Relaxed structures from a DFT study of the aqueous cleavage of the Si-Si bond of SiH2-SiH2 in the ring SiH2(SiH2)3 (a cluster model of amorphous silicon) by HF2⁻; 3 further explicit waters

They can include metastable forms and fragments. Learned potentials proposed many of the starting structures.

The reactants' complex (2 F, 15 H, 3 O and 4 Si atoms, charge -1, singlet), relaxed in B3LYP-D4 in a continuum of water:
24
pbc="F F F"
Si -1.352 1.175 0.418
Si -0.993 1.093 -1.922
Si -2.138 -0.978 -2.03
Si -2.53 -0.879 0.304
F 0.401 -1.22 -0.366
F 2.434 -0.702 -1.276
O 2.903 1.623 -0.005
O 0.962 -1.599 2.208
O 2.715 0.569 2.607
H -0.149 1.223 1.285
H -2.23 2.314 0.818
H 0.416 1.111 -2.391
H -1.712 2.181 -2.648
H -1.375 -2.148 -2.537
H -3.397 -0.895 -2.83
H -3.977 -0.721 0.635
H -2.015 -2.005 1.125
H 2.75 0.803 -0.529
H 2.128 2.176 -0.185
H 2.775 0.969 1.712
H 0.703 -1.478 1.261
H 0.14 -1.472 2.705
H 1.448 -0.957 -0.855
H 2.092 -0.184 2.497

The products' complex (2 F, 15 H, 3 O and 4 Si atoms, charge -1, singlet), relaxed in B3LYP-D4 in a continuum of water:
24
pbc="F F F"
Si -1.772 1.849 0.132
Si -0.878 1.373 2.25
Si 0.694 -0.367 2.151
Si -0.012 2.206 -1.387
F -0.3 3.925 -1.53
F 0.312 0.368 -1.222
O 2.536 -1.221 -1.48
O -1.125 -1.884 -1.4
O 1.007 -3.513 -0.784
H -2.593 0.666 -0.261
H -2.712 3.002 0.263
H -1.941 0.997 3.226
H -0.194 2.581 2.797
H 1.917 0.062 1.426
H 1.102 -0.774 3.526
H -0.193 1.982 -2.845
H 1.368 2.416 -0.876
H -0.668 -1.014 -1.334
H 1.806 -0.573 -1.395
H 2.11 -2.071 -1.235
H -1.824 -1.847 -0.73
H 0.182 -2.993 -0.949
H 1.047 -3.607 0.18
H 0.13 -1.564 1.477

An intermediate (2 F, 15 H, 3 O and 4 Si atoms, charge -1, singlet), relaxed in B3LYP-D4 in a continuum of water:
24
pbc="F F F"
Si -2.44 -2.444 0.884
Si -0.601 -3.084 -0.449
Si 0.436 -1.189 0.474
Si -1.642 -0.088 0.755
F 0.091 0.201 -3.253
F -0.847 1.69 0.535
O 2.816 2.374 -0.645
O 1.445 2.369 1.733
O 0.342 2.118 -1.789
H -3.769 -2.911 0.367
H -2.272 -3.152 2.197
H -0.858 -2.878 -1.904
H 0.084 -4.399 -0.294
H 0.921 -1.58 1.834
H 1.573 -0.5 -0.201
H -2.176 0.442 2.039
H -2.42 0.201 -0.482
H -0.168 1.971 -0.952
H 3.32 1.551 -0.733
H 2.428 2.341 0.266
H 0.567 2.097 1.37
H 1.687 1.669 2.358
H 0.203 0.993 -2.629
H 1.281 2.206 -1.481

An intermediate (2 F, 15 H, 3 O and 4 Si atoms, charge -1, singlet), relaxed in B3LYP-D4 in a continuum of water:
24
pbc="F F F"
Si 0.495 0.403 -2.234
Si -1.844 0.248 -2.485
Si -2.729 -0.541 -0.437
Si 1.229 -1.451 -1.002
F 0.209 -1.022 3.186
F 2.755 -1.202 -0.412
O 0.92 2.22 1.422
O 2.538 0.124 2.214
O -1.165 0.687 2.243
H 1.292 0.464 -3.494
H 0.861 1.609 -1.437
H -2.276 1.639 -2.838
H -2.049 -0.534 -3.749
H -4.181 -0.672 -0.886
H -2.316 -1.989 -0.68
H 1.321 -2.694 -1.809
H 0.405 -1.709 0.199
H 2.822 -0.371 1.427
H 0.947 2.289 0.454
H 1.585 1.521 1.644
H 1.795 -0.399 2.585
H -0.429 -0.295 2.765
H -0.493 1.322 1.874
H -1.692 0.352 1.451
